Relaxed structures from a DFT study of Si at the Σ13 (431)[-111] symmetric tilt grain boundary in bcc Mo

They can include metastable forms and reference structures, such as a clean host or a free molecule. Learned potentials proposed many of the starting structures, and made any amorphous part.

A periodic cell (Mo159Si), relaxed in r2SCAN with the first 24 atoms held:
160
Lattice="10.9146 0 0 -4.5478 9.2756 0 0 0 25.2111" pbc="T T T"
Mo 1.447 1.663 0.618
Mo 4.175 1.663 0.618
Mo 6.904 1.663 0.618
Mo 9.633 1.663 0.618
Mo -2.049 4.208 0.898
Mo 0.68 4.208 0.898
Mo 3.409 4.208 0.898
Mo 6.138 4.208 0.898
Mo -2.865 6.838 1.715
Mo -0.137 6.838 1.715
Mo 2.592 6.838 1.715
Mo 5.321 6.838 1.715
Mo -0.591 2.2 23.496
Mo 2.138 2.2 23.496
Mo 4.866 2.2 23.496
Mo 7.595 2.2 23.496
Mo -4.323 8.845 24.313
Mo -1.594 8.845 24.313
Mo 1.135 8.845 24.313
Mo 3.864 8.845 24.313
Mo -0.827 6.301 24.593
Mo 1.902 6.301 24.593
Mo 4.63 6.301 24.593
Mo 7.359 6.301 24.593
Mo -3.895 9.245 2.331
Mo -1.168 9.247 2.337
Mo 1.56 9.246 2.336
Mo 4.29 9.247 2.338
Mo -0.269 2.521 2.947
Mo 2.461 2.521 2.947
Mo 5.189 2.522 2.947
Mo 7.917 2.522 2.946
Mo -1.125 4.98 3.46
Mo 1.604 4.98 3.462
Mo 4.332 4.981 3.46
Mo 7.062 4.979 3.461
Mo -2.057 7.485 4.166
Mo 0.671 7.485 4.166
Mo 3.399 7.483 4.164
Mo 6.131 7.485 4.162
Mo 1.577 0.716 4.786
Mo 4.305 0.716 4.786
Mo 7.03 0.718 4.785
Mo 9.762 0.712 4.778
Mo 0.655 3.218 5.386
Mo 3.383 3.217 5.388
Mo 6.109 3.217 5.386
Mo 8.841 3.217 5.388
Mo -0.227 5.707 5.978
Mo 2.502 5.708 5.979
Mo 5.23 5.704 5.979
Mo 7.961 5.705 5.978
Mo -3.888 8.218 6.647
Mo -1.163 8.22 6.648
Mo 1.565 8.218 6.649
Mo 4.299 8.224 6.642
Mo -0.222 1.43 7.239
Mo 2.504 1.434 7.248
Mo 7.96 1.431 7.239
Mo 5.219 1.437 7.264
Mo -1.143 3.932 7.842
Mo 1.585 3.935 7.842
Mo 4.31 3.937 7.843
Mo 7.037 3.935 7.846
Mo -2.051 6.431 8.463
Mo 0.668 6.444 8.457
Mo 3.4 6.442 8.45
Mo 6.124 6.436 8.454
Mo -2.994 8.938 9.162
Mo -0.265 8.948 9.171
Mo 2.467 8.943 9.16
Mo 5.197 8.944 9.157
Mo 0.695 2.124 9.672
Mo 3.385 2.142 9.737
Mo 6.154 2.128 9.681
Mo 8.878 2.119 9.67
Mo -0.207 4.657 10.298
Mo 2.514 4.689 10.281
Mo 5.239 4.678 10.29
Mo 7.968 4.68 10.285
Mo -1.245 7.085 10.889
Mo 1.483 7.081 10.901
Mo 4.216 7.087 10.896
Mo 6.94 7.086 10.893
Mo 5.223 0.436 11.722
Mo 7.93 0.42 11.719
Mo 10.686 0.453 11.739
Mo 2.481 0.443 11.774
Si 1.707 2.998 11.933
Mo -1.01 2.969 11.981
Mo 4.429 2.996 11.994
Mo 7.174 2.971 11.992
Mo -3.273 7.59 13.225
Mo -0.54 7.59 13.214
Mo 2.193 7.61 13.225
Mo 4.923 7.604 13.226
Mo 0.261 5.021 13.434
Mo 2.958 5.057 13.423
Mo 8.407 5.048 13.504
Mo 5.699 5.059 13.514
Mo 1.055 2.413 14.247
Mo 3.772 2.417 14.301
Mo 6.494 2.419 14.314
Mo 9.238 2.423 14.312
Mo 2.067 0.019 14.918
Mo 4.797 0.006 14.924
Mo 7.53 0.021 14.934
Mo 10.26 0.016 14.936
Mo -1.546 6.73 15.528
Mo 1.176 6.731 15.529
Mo 3.901 6.74 15.541
Mo 6.634 6.749 15.547
Mo -0.687 4.27 16.034
Mo 2.028 4.272 16.027
Mo 4.757 4.289 16.045
Mo 7.49 4.283 16.057
Mo 2.954 1.783 16.745
Mo 5.679 1.782 16.749
Mo 0.236 1.779 16.751
Mo 8.417 1.783 16.754
Mo -3.401 8.553 17.375
Mo -0.675 8.552 17.367
Mo 2.055 8.552 17.372
Mo 4.783 8.558 17.377
Mo -2.476 6.047 17.97
Mo 0.251 6.045 17.966
Mo 2.975 6.048 17.969
Mo 5.702 6.051 17.973
Mo -1.599 3.564 18.564
Mo 1.128 3.562 18.558
Mo 3.853 3.563 18.561
Mo 6.582 3.564 18.564
Mo 2.061 1.053 19.233
Mo 4.787 1.052 19.234
Mo 7.516 1.055 19.237
Mo 10.244 1.054 19.237
Mo -1.606 7.842 19.827
Mo 1.12 7.842 19.826
Mo 3.848 7.841 19.828
Mo 6.579 7.843 19.827
Mo -0.685 5.339 20.428
Mo 2.042 5.339 20.428
Mo 4.77 5.341 20.43
Mo 7.5 5.34 20.429
Mo 0.228 2.838 21.046
Mo 2.956 2.839 21.044
Mo 5.684 2.839 21.046
Mo 8.414 2.839 21.047
Mo 1.158 0.336 21.751
Mo 3.886 0.335 21.752
Mo 6.613 0.335 21.752
Mo 9.344 0.336 21.751
Mo -2.534 7.153 22.263
Mo 0.194 7.152 22.264
Mo 2.922 7.154 22.263
Mo 5.651 7.153 22.264
Mo -1.615 4.604 22.878
Mo 1.114 4.604 22.878
Mo 3.842 4.604 22.878
Mo 6.571 4.604 22.878

A periodic cell (Mo160Si), relaxed in r2SCAN with the first 24 atoms held:
161
Lattice="10.9146 0 0 -4.5478 9.2756 0 0 0 25.2111" pbc="T T T"
Mo 1.447 1.663 0.618
Mo 4.175 1.663 0.618
Mo 6.904 1.663 0.618
Mo 9.633 1.663 0.618
Mo -2.049 4.208 0.898
Mo 0.68 4.208 0.898
Mo 3.409 4.208 0.898
Mo 6.138 4.208 0.898
Mo -2.865 6.838 1.715
Mo -0.137 6.838 1.715
Mo 2.592 6.838 1.715
Mo 5.321 6.838 1.715
Mo -0.591 2.2 23.496
Mo 2.138 2.2 23.496
Mo 4.866 2.2 23.496
Mo 7.595 2.2 23.496
Mo -4.323 8.845 24.313
Mo -1.594 8.845 24.313
Mo 1.135 8.845 24.313
Mo 3.864 8.845 24.313
Mo -0.827 6.301 24.593
Mo 1.902 6.301 24.593
Mo 4.63 6.301 24.593
Mo 7.359 6.301 24.593
Mo -3.895 9.23 2.314
Mo -1.165 9.23 2.314
Mo 1.561 9.231 2.316
Mo 4.29 9.231 2.312
Mo -0.277 2.498 2.93
Mo 2.453 2.497 2.93
Mo 5.18 2.498 2.931
Mo 7.907 2.499 2.93
Mo -1.136 4.951 3.441
Mo 1.591 4.95 3.442
Mo 4.319 4.951 3.44
Mo 7.05 4.952 3.441
Mo -2.06 7.445 4.139
Mo 0.664 7.446 4.144
Mo 3.391 7.444 4.141
Mo 6.122 7.445 4.138
Mo 1.567 0.669 4.746
Mo 7.017 0.671 4.745
Mo 9.749 0.672 4.744
Mo 4.294 0.671 4.751
Mo 0.638 3.172 5.353
Mo 3.366 3.17 5.357
Mo 6.09 3.173 5.354
Mo 8.82 3.172 5.354
Mo 5.209 5.642 5.948
Mo 7.943 5.647 5.949
Mo -0.247 5.647 5.953
Mo 2.475 5.643 5.951
Mo -3.897 8.139 6.584
Mo -1.17 8.143 6.598
Mo 1.546 8.146 6.606
Mo 4.265 8.14 6.582
Mo -0.25 1.36 7.171
Mo 2.489 1.358 7.19
Mo 5.212 1.36 7.199
Mo 7.925 1.369 7.183
Mo -1.175 3.862 7.809
Mo 1.549 3.864 7.814
Mo 4.273 3.86 7.816
Mo 7.005 3.859 7.811
Mo -2.078 6.342 8.436
Mo 0.641 6.347 8.442
Mo 3.357 6.336 8.433
Mo 6.098 6.328 8.418
Mo -2.982 8.826 9.041
Mo 5.127 8.795 8.958
Mo -0.269 8.845 9.097
Mo 2.428 8.842 9.104
Mo 3.401 2.047 9.622
Mo 0.672 2.055 9.575
Mo 6.116 2.054 9.632
Mo 8.833 2.053 9.598
Mo -0.251 4.564 10.312
Mo 2.466 4.575 10.299
Mo 5.2 4.569 10.29
Mo 7.955 4.561 10.291
Mo 6.935 6.928 10.868
Mo -1.258 6.979 10.894
Mo 1.46 6.988 10.907
Mo 4.177 6.953 10.903
Mo 10.516 0.139 11.172
Mo 2.488 0.292 11.518
Mo 5.18 0.346 11.622
Mo 7.862 0.321 11.563
Mo -1.011 2.832 12.016
Mo 1.7 2.806 11.981
Mo 4.419 2.879 11.999
Mo 7.177 2.884 11.999
Si 0.43 0.878 13.186
Mo -3.293 7.706 13.206
Mo -0.532 7.668 13.217
Mo 2.219 7.666 13.218
Mo 4.94 7.757 13.212
Mo -2.478 5.135 13.435
Mo 3.001 5.144 13.42
Mo 5.71 5.16 13.418
Mo 0.25 5.132 13.451
Mo 3.806 2.547 14.386
Mo 6.521 2.519 14.364
Mo 9.239 2.515 14.4
Mo 1.12 2.705 14.537
Mo 4.827 0.099 14.95
Mo 2.138 0.109 15.015
Mo 7.538 0.095 14.971
Mo 10.246 0.07 15.18
Mo -1.548 6.814 15.532
Mo 1.186 6.828 15.546
Mo 3.923 6.818 15.546
Mo 6.652 6.801 15.55
Mo -0.718 4.391 16.094
Mo 2.064 4.422 16.138
Mo 4.772 4.372 16.07
Mo 7.49 4.366 16.068
Mo 2.99 1.869 16.83
Mo 5.701 1.856 16.797
Mo 8.416 1.864 16.825
Mo 0.247 1.875 16.887
Mo -3.361 8.613 17.427
Mo -0.65 8.618 17.403
Mo 2.066 8.62 17.397
Mo 4.782 8.605 17.449
Mo -2.473 6.122 17.997
Mo 0.248 6.128 17.998
Mo 2.99 6.122 18.003
Mo 5.718 6.114 18.001
Mo -1.604 3.636 18.603
Mo 1.136 3.643 18.617
Mo 3.872 3.628 18.604
Mo 6.589 3.63 18.594
Mo 2.078 1.102 19.277
Mo 4.802 1.103 19.268
Mo 7.521 1.107 19.268
Mo 10.255 1.103 19.284
Mo -1.595 7.886 19.861
Mo 1.128 7.889 19.855
Mo 3.852 7.885 19.86
Mo 6.59 7.882 19.861
Mo -0.684 5.384 20.457
Mo 2.045 5.382 20.458
Mo 4.778 5.381 20.457
Mo 7.504 5.383 20.456
Mo 0.23 2.873 21.075
Mo 2.962 2.873 21.072
Mo 5.689 2.873 21.07
Mo 8.414 2.874 21.069
Mo 1.163 0.357 21.771
Mo 3.892 0.358 21.768
Mo 6.616 0.357 21.769
Mo 9.347 0.359 21.769
Mo -2.531 7.172 22.284
Mo 0.197 7.173 22.281
Mo 2.924 7.174 22.281
Mo 5.653 7.172 22.283
Mo -1.617 4.615 22.893
Mo 1.112 4.616 22.893
Mo 3.842 4.615 22.893
Mo 6.57 4.615 22.893

A periodic cell (Mo159Si), relaxed in r2SCAN with the first 24 atoms held:
160
Lattice="10.9146 0 0 -4.5478 9.2756 0 0 0 25.2111" pbc="T T T"
Mo 1.447 1.663 0.618
Mo 4.175 1.663 0.618
Mo 6.904 1.663 0.618
Mo 9.633 1.663 0.618
Mo -2.049 4.208 0.898
Mo 0.68 4.208 0.898
Mo 3.409 4.208 0.898
Mo 6.138 4.208 0.898
Mo -2.865 6.838 1.715
Mo -0.137 6.838 1.715
Mo 2.592 6.838 1.715
Mo 5.321 6.838 1.715
Mo -0.591 2.2 23.496
Mo 2.138 2.2 23.496
Mo 4.866 2.2 23.496
Mo 7.595 2.2 23.496
Mo -4.323 8.845 24.313
Mo -1.594 8.845 24.313
Mo 1.135 8.845 24.313
Mo 3.864 8.845 24.313
Mo -0.827 6.301 24.593
Mo 1.902 6.301 24.593
Mo 4.63 6.301 24.593
Mo 7.359 6.301 24.593
Mo -3.89 9.25 2.334
Mo -1.162 9.251 2.333
Mo 1.566 9.251 2.333
Mo 4.296 9.251 2.333
Mo -0.258 2.531 2.943
Mo 2.469 2.53 2.946
Mo 5.197 2.531 2.946
Mo 7.926 2.53 2.944
Mo -1.114 4.987 3.458
Mo 1.615 4.991 3.465
Mo 4.343 4.99 3.463
Mo 7.071 4.991 3.461
Mo -2.046 7.498 4.168
Mo 0.681 7.495 4.16
Mo 3.411 7.496 4.162
Mo 6.14 7.494 4.162
Mo 1.592 0.73 4.781
Mo 4.32 0.73 4.782
Mo 7.049 0.734 4.781
Mo 9.777 0.732 4.781
Mo 0.674 3.234 5.389
Mo 3.398 3.235 5.389
Mo 6.127 3.234 5.388
Mo 8.858 3.241 5.381
Mo -0.209 5.723 5.969
Mo 2.52 5.723 5.972
Mo 5.24 5.726 5.984
Mo 7.977 5.723 5.973
Mo -3.871 8.243 6.644
Mo -1.144 8.243 6.638
Mo 1.59 8.247 6.626
Mo 4.322 8.244 6.629
Mo -0.198 1.461 7.239
Mo 5.251 1.462 7.241
Mo 7.989 1.461 7.239
Mo 2.54 1.448 7.257
Mo 7.063 3.958 7.844
Mo -1.117 3.964 7.851
Mo 1.615 3.961 7.857
Mo 4.333 3.957 7.854
Mo -2.044 6.467 8.443
Mo 0.681 6.463 8.408
Mo 6.145 6.47 8.448
Mo 3.409 6.483 8.454
Mo 2.521 9.004 9.127
Mo -0.2 8.948 9.189
Mo -2.967 8.981 9.159
Mo 5.233 8.987 9.159
Mo 0.737 2.163 9.683
Mo 3.458 2.155 9.688
Mo 6.195 2.155 9.68
Mo 8.937 2.178 9.677
Mo 5.26 4.709 10.29
Mo 7.993 4.71 10.28
Mo -0.156 4.758 10.317
Mo 2.538 4.75 10.321
Si 1.438 7.224 10.716
Mo -1.259 7.127 10.863
Mo 4.169 7.138 10.853
Mo 6.935 7.118 10.873
Mo 5.305 0.436 11.749
Mo 2.519 0.453 11.745
Mo -0.188 0.464 11.751
Mo 8.007 0.493 11.768
Mo -0.986 3.005 11.992
Mo 1.747 3.004 12.004
Mo 4.47 2.989 12.001
Mo 7.195 3.007 11.993
Mo 2.138 7.421 13.125
Mo -0.585 7.518 13.205
Mo 4.861 7.532 13.19
Mo -3.299 7.551 13.213
Mo 8.37 5.011 13.548
Mo 0.17 4.97 13.599
Mo 2.931 4.96 13.598
Mo 5.656 5.008 13.553
Mo 1.018 2.371 14.313
Mo 3.755 2.373 14.321
Mo 6.477 2.366 14.303
Mo 9.2 2.363 14.305
Mo -2.511 9.246 14.915
Mo 0.212 9.231 14.889
Mo 2.913 9.208 14.852
Mo 5.657 9.241 14.9
Mo 1.139 6.705 15.533
Mo 3.856 6.709 15.538
Mo 6.586 6.714 15.549
Mo -1.597 6.714 15.556
Mo -0.727 4.243 16.07
Mo 2.003 4.239 16.089
Mo 4.739 4.242 16.078
Mo 7.461 4.245 16.067
Mo 5.664 1.734 16.75
Mo 8.38 1.74 16.748
Mo 0.196 1.738 16.758
Mo 2.93 1.739 16.757
Mo -3.441 8.526 17.372
Mo -0.705 8.521 17.37
Mo 2.021 8.521 17.356
Mo 4.741 8.528 17.36
Mo -2.511 6.021 17.98
Mo 0.218 6.023 17.982
Mo 2.946 6.024 17.979
Mo 5.674 6.025 17.979
Mo -1.628 3.533 18.573
Mo 1.101 3.535 18.576
Mo 3.834 3.533 18.576
Mo 6.561 3.534 18.574
Mo 2.039 1.029 19.24
Mo 4.768 1.029 19.237
Mo 7.494 1.028 19.236
Mo 10.22 1.029 19.237
Mo -1.629 7.824 19.83
Mo 1.1 7.825 19.828
Mo 3.827 7.825 19.828
Mo 6.554 7.825 19.828
Mo -0.705 5.324 20.435
Mo 2.025 5.324 20.435
Mo 4.752 5.323 20.433
Mo 7.481 5.325 20.434
Mo 0.214 2.823 21.049
Mo 5.673 2.823 21.05
Mo 8.401 2.823 21.047
Mo 2.944 2.823 21.05
Mo 1.144 0.324 21.755
Mo 3.874 0.324 21.756
Mo 6.601 0.324 21.754
Mo 9.329 0.324 21.755
Mo -2.547 7.144 22.265
Mo 0.182 7.143 22.265
Mo 2.911 7.143 22.264
Mo 5.64 7.144 22.265
Mo -1.622 4.6 22.881
Mo 1.107 4.599 22.881
Mo 3.836 4.6 22.881
Mo 6.565 4.599 22.878

A periodic cell (Mo159Si), relaxed in r2SCAN with the first 24 atoms held:
160
Lattice="10.9146 0 0 -4.5478 9.2756 0 0 0 25.2111" pbc="T T T"
Mo 1.447 1.663 0.618
Mo 4.175 1.663 0.618
Mo 6.904 1.663 0.618
Mo 9.633 1.663 0.618
Mo -2.049 4.208 0.898
Mo 0.68 4.208 0.898
Mo 3.409 4.208 0.898
Mo 6.138 4.208 0.898
Mo -2.865 6.838 1.715
Mo -0.137 6.838 1.715
Mo 2.592 6.838 1.715
Mo 5.321 6.838 1.715
Mo -0.591 2.2 23.496
Mo 2.138 2.2 23.496
Mo 4.866 2.2 23.496
Mo 7.595 2.2 23.496
Mo -4.323 8.845 24.313
Mo -1.594 8.845 24.313
Mo 1.135 8.845 24.313
Mo 3.864 8.845 24.313
Mo -0.827 6.301 24.593
Mo 1.902 6.301 24.593
Mo 4.63 6.301 24.593
Mo 7.359 6.301 24.593
Mo -3.889 9.243 2.329
Mo -1.163 9.244 2.332
Mo 1.566 9.244 2.333
Mo 4.292 9.243 2.331
Mo -0.264 2.515 2.941
Mo 2.467 2.518 2.949
Mo 5.198 2.518 2.945
Mo 7.922 2.521 2.945
Mo -1.117 4.976 3.46
Mo 1.609 4.977 3.458
Mo 4.34 4.976 3.457
Mo 7.068 4.978 3.459
Mo -2.049 7.481 4.165
Mo 0.678 7.482 4.164
Mo 3.409 7.483 4.163
Mo 6.135 7.48 4.163
Mo 1.589 0.709 4.782
Mo 4.317 0.709 4.781
Mo 7.045 0.708 4.785
Mo 9.776 0.716 4.777
Mo 0.668 3.214 5.378
Mo 3.395 3.211 5.373
Mo 6.116 3.213 5.391
Mo 8.854 3.213 5.378
Mo -0.213 5.702 5.969
Mo 2.514 5.701 5.958
Mo 5.244 5.699 5.972
Mo 7.973 5.702 5.972
Mo -3.878 8.212 6.644
Mo 1.579 8.216 6.648
Mo 4.312 8.212 6.645
Mo -1.139 8.207 6.655
Mo -0.213 1.419 7.233
Mo 2.52 1.414 7.231
Mo 5.249 1.423 7.243
Mo 7.977 1.417 7.24
Mo -1.137 3.922 7.83
Mo 1.594 3.921 7.82
Mo 7.069 3.925 7.827
Mo 4.306 3.93 7.855
Mo 3.413 6.436 8.421
Mo 6.153 6.437 8.442
Mo -2.037 6.438 8.453
Mo 0.7 6.412 8.454
Mo -2.976 8.941 9.163
Mo -0.243 8.947 9.171
Mo 2.477 8.934 9.179
Mo 5.211 8.939 9.173
Mo 0.724 2.127 9.658
Mo 3.434 2.117 9.665
Mo 6.182 2.123 9.672
Mo 8.905 2.121 9.669
Si 2.606 4.692 10.19
Mo 5.296 4.673 10.236
Mo -0.158 4.676 10.257
Mo 8.003 4.678 10.268
Mo 4.181 7.014 10.886
Mo -1.24 7.085 10.889
Mo 1.487 7.052 10.893
Mo 6.951 7.081 10.895
Mo 7.953 0.437 11.732
Mo 10.684 0.444 11.73
Mo 5.232 0.46 11.748
Mo 2.493 0.487 11.761
Mo -0.987 3.004 11.973
Mo 7.187 2.993 11.983
Mo 1.741 3.06 11.964
Mo 4.426 3.051 11.957
Mo -3.29 7.606 13.224
Mo -0.568 7.601 13.223
Mo 2.157 7.599 13.222
Mo 4.893 7.608 13.216
Mo 0.18 5.053 13.546
Mo 5.665 5.07 13.509
Mo 8.38 5.055 13.517
Mo 2.932 5.058 13.577
Mo 1.027 2.421 14.269
Mo 3.759 2.437 14.296
Mo 6.471 2.431 14.298
Mo 9.216 2.43 14.305
Mo 2.044 0.032 14.928
Mo 4.77 0.028 14.927
Mo 7.5 0.026 14.926
Mo 10.229 0.026 14.929
Mo 3.875 6.751 15.547
Mo 6.604 6.756 15.548
Mo -1.584 6.758 15.553
Mo 1.143 6.761 15.556
Mo -0.716 4.286 16.055
Mo 2.008 4.29 16.053
Mo 4.745 4.291 16.065
Mo 7.465 4.292 16.055
Mo 2.933 1.793 16.747
Mo 0.209 1.789 16.761
Mo 5.668 1.789 16.755
Mo 8.393 1.79 16.755
Mo -3.425 8.565 17.379
Mo -0.696 8.567 17.378
Mo 2.034 8.565 17.377
Mo 4.76 8.564 17.376
Mo -2.499 6.059 17.978
Mo 0.228 6.059 17.981
Mo 2.957 6.059 17.982
Mo 5.686 6.059 17.98
Mo -1.62 3.572 18.572
Mo 1.111 3.571 18.572
Mo 3.839 3.571 18.569
Mo 6.569 3.571 18.572
Mo 2.047 1.06 19.242
Mo 4.773 1.062 19.238
Mo 7.503 1.062 19.239
Mo 10.232 1.062 19.237
Mo 6.564 7.85 19.831
Mo -1.621 7.851 19.834
Mo 1.107 7.851 19.833
Mo 3.837 7.851 19.833
Mo -0.699 5.346 20.435
Mo 2.03 5.346 20.435
Mo 4.759 5.346 20.434
Mo 7.488 5.347 20.435
Mo 0.219 2.843 21.047
Mo 5.677 2.843 21.049
Mo 8.406 2.843 21.047
Mo 2.948 2.843 21.051
Mo 1.149 0.34 21.752
Mo 3.878 0.338 21.756
Mo 6.606 0.339 21.755
Mo 9.335 0.339 21.755
Mo -2.542 7.157 22.267
Mo 0.187 7.156 22.266
Mo 2.915 7.155 22.267
Mo 5.645 7.156 22.267
Mo -1.62 4.606 22.881
Mo 1.108 4.606 22.881
Mo 3.838 4.607 22.88
Mo 6.566 4.607 22.879

A periodic cell (Mo159Si), relaxed in r2SCAN with the first 24 atoms held:
160
Lattice="10.9146 0 0 -4.5478 9.2756 0 0 0 25.2111" pbc="T T T"
Mo 1.447 1.663 0.618
Mo 4.175 1.663 0.618
Mo 6.904 1.663 0.618
Mo 9.633 1.663 0.618
Mo -2.049 4.208 0.898
Mo 0.68 4.208 0.898
Mo 3.409 4.208 0.898
Mo 6.138 4.208 0.898
Mo -2.865 6.838 1.715
Mo -0.137 6.838 1.715
Mo 2.592 6.838 1.715
Mo 5.321 6.838 1.715
Mo -0.591 2.2 23.496
Mo 2.138 2.2 23.496
Mo 4.866 2.2 23.496
Mo 7.595 2.2 23.496
Mo -4.323 8.845 24.313
Mo -1.594 8.845 24.313
Mo 1.135 8.845 24.313
Mo 3.864 8.845 24.313
Mo -0.827 6.301 24.593
Mo 1.902 6.301 24.593
Mo 4.63 6.301 24.593
Mo 7.359 6.301 24.593
Mo -3.898 9.244 2.338
Mo -1.166 9.242 2.337
Mo 1.559 9.245 2.333
Mo 4.288 9.24 2.329
Mo -0.269 2.514 2.948
Mo 2.461 2.515 2.945
Mo 5.189 2.515 2.946
Mo 7.918 2.515 2.949
Mo -1.126 4.974 3.458
Mo 1.603 4.974 3.461
Mo 4.328 4.972 3.463
Mo 7.06 4.973 3.459
Mo -2.059 7.475 4.163
Mo 0.672 7.473 4.166
Mo 3.403 7.482 4.161
Mo 6.129 7.476 4.166
Mo 1.575 0.705 4.781
Mo 4.292 0.708 4.793
Mo 7.033 0.704 4.778
Mo 9.761 0.706 4.78
Mo 0.654 3.205 5.375
Mo 3.382 3.206 5.378
Mo 6.108 3.205 5.382
Mo 8.838 3.205 5.38
Mo -0.232 5.698 5.972
Mo 2.499 5.688 5.978
Mo 5.226 5.69 5.973
Mo 7.966 5.684 5.981
Mo -3.894 8.197 6.635
Mo -1.161 8.2 6.637
Mo 1.567 8.199 6.639
Mo 4.293 8.199 6.639
Mo -0.23 1.409 7.22
Mo 5.232 1.413 7.234
Mo 7.953 1.409 7.228
Mo 2.473 1.424 7.274
Mo -1.125 3.893 7.849
Mo 1.583 3.932 7.821
Mo 4.311 3.914 7.838
Mo 7.034 3.92 7.834
Mo -2.063 6.423 8.45
Mo 0.669 6.424 8.448
Mo 3.407 6.429 8.456
Mo 6.125 6.414 8.451
Mo -2.984 8.897 9.143
Mo -0.254 8.92 9.146
Mo 2.47 8.918 9.152
Mo 5.221 8.947 9.165
Mo 8.877 2.099 9.646
Si 0.678 2.088 9.65
Mo 3.419 2.101 9.664
Mo 6.154 2.102 9.66
Mo 2.501 4.643 10.272
Mo 5.242 4.644 10.284
Mo 7.968 4.647 10.275
Mo -0.212 4.666 10.256
Mo 4.2 7.034 10.899
Mo 6.943 7.041 10.897
Mo -1.245 7.052 10.897
Mo 1.484 7.06 10.897
Mo 2.455 0.405 11.631
Mo 5.214 0.406 11.689
Mo 7.932 0.409 11.702
Mo 10.665 0.383 11.678
Mo -0.947 2.926 11.926
Mo 1.738 2.939 11.977
Mo 4.455 2.95 11.991
Mo 7.188 2.952 11.982
Mo -3.268 7.615 13.218
Mo -0.547 7.638 13.216
Mo 2.186 7.618 13.223
Mo 4.915 7.617 13.221
Mo 0.228 5.073 13.475
Mo 2.961 5.066 13.483
Mo 5.689 5.071 13.489
Mo 8.429 5.057 13.474
Mo 3.772 2.446 14.325
Mo 6.506 2.445 14.318
Mo 9.239 2.448 14.29
Mo 1.052 2.45 14.31
Mo 2.072 0.041 14.928
Mo 4.805 0.042 14.941
Mo 7.531 0.04 14.933
Mo 10.259 0.044 14.926
Mo -1.553 6.761 15.536
Mo 1.172 6.762 15.536
Mo 3.902 6.764 15.542
Mo 6.634 6.762 15.536
Mo -0.698 4.304 16.044
Mo 7.491 4.304 16.049
Mo 2.027 4.308 16.052
Mo 4.758 4.307 16.053
Mo 0.227 1.802 16.759
Mo 2.959 1.802 16.764
Mo 5.69 1.803 16.763
Mo 8.419 1.802 16.756
Mo -3.401 8.573 17.371
Mo -0.672 8.573 17.375
Mo 2.057 8.573 17.377
Mo 4.786 8.573 17.372
Mo -2.48 6.068 17.974
Mo 0.248 6.069 17.974
Mo 2.976 6.071 17.976
Mo 5.707 6.069 17.975
Mo -1.602 3.582 18.567
Mo 1.126 3.582 18.567
Mo 3.856 3.583 18.569
Mo 6.586 3.583 18.568
Mo 2.06 1.069 19.238
Mo 4.79 1.069 19.24
Mo 7.52 1.068 19.239
Mo 10.248 1.069 19.237
Mo -1.608 7.856 19.829
Mo 1.121 7.856 19.831
Mo 3.851 7.857 19.83
Mo 6.579 7.856 19.83
Mo -0.686 5.352 20.432
Mo 2.042 5.353 20.431
Mo 4.771 5.352 20.432
Mo 7.5 5.352 20.432
Mo 0.228 2.848 21.048
Mo 2.956 2.848 21.049
Mo 5.686 2.848 21.048
Mo 8.414 2.848 21.049
Mo 1.157 0.343 21.752
Mo 3.886 0.343 21.753
Mo 6.615 0.343 21.753
Mo 9.344 0.343 21.753
Mo -2.535 7.16 22.266
Mo 0.194 7.159 22.266
Mo 2.922 7.16 22.265
Mo 5.651 7.16 22.266
Mo -1.616 4.608 22.88
Mo 1.113 4.608 22.879
Mo 3.841 4.608 22.878
Mo 6.57 4.608 22.879
